Relaxed structures from a DFT study of the gas-phase reaction Al(CH3CH(CH3)O)(CH3)2 + cyclo[NHSiH2NHSiH2] → Al(NHSiH2NHSiH2OCH(CH3)2)(CH3)2; second reactant: a molecular model of a silazane ring of two Si, surface modeled: silicon nitride

They can include metastable forms and fragments. Learned potentials proposed many of the starting structures.

A free molecule (1 Al, 5 C, 19 H, 2 N, 1 O and 2 Si atoms, singlet), relaxed in ωB97X-D3(BJ):
30
pbc="F F F"
Al 0.605 0.905 1.03
C 1.217 2.192 -0.325
H 2.034 1.808 -0.961
H 1.598 3.114 0.149
H 0.397 2.501 -0.997
C 1.891 0.017 2.223
H 1.42 -0.799 2.801
H 2.748 -0.422 1.682
H 2.318 0.723 2.957
C 0.799 -2.71 -0.699
H -0.174 -3.151 -0.966
H 1.574 -3.211 -1.298
H 1 -2.908 0.365
C 0.82 -1.215 -0.972
H 1.806 -0.815 -0.69
C 0.531 -0.834 -2.415
H 1.315 -1.244 -3.07
H -0.437 -1.235 -2.751
H 0.523 0.26 -2.526
O -0.107 -0.539 -0.074
Si -1.798 -0.749 -0.01
H -2.123 -1.656 -1.138
H -2.075 -1.428 1.268
N -2.622 0.718 -0.237
H -3.093 0.902 -1.11
Si -2.355 1.94 0.98
H -2.16 3.236 0.27
H -3.522 2.1 1.892
N -1.012 1.317 1.813
H -1.116 1.185 2.809
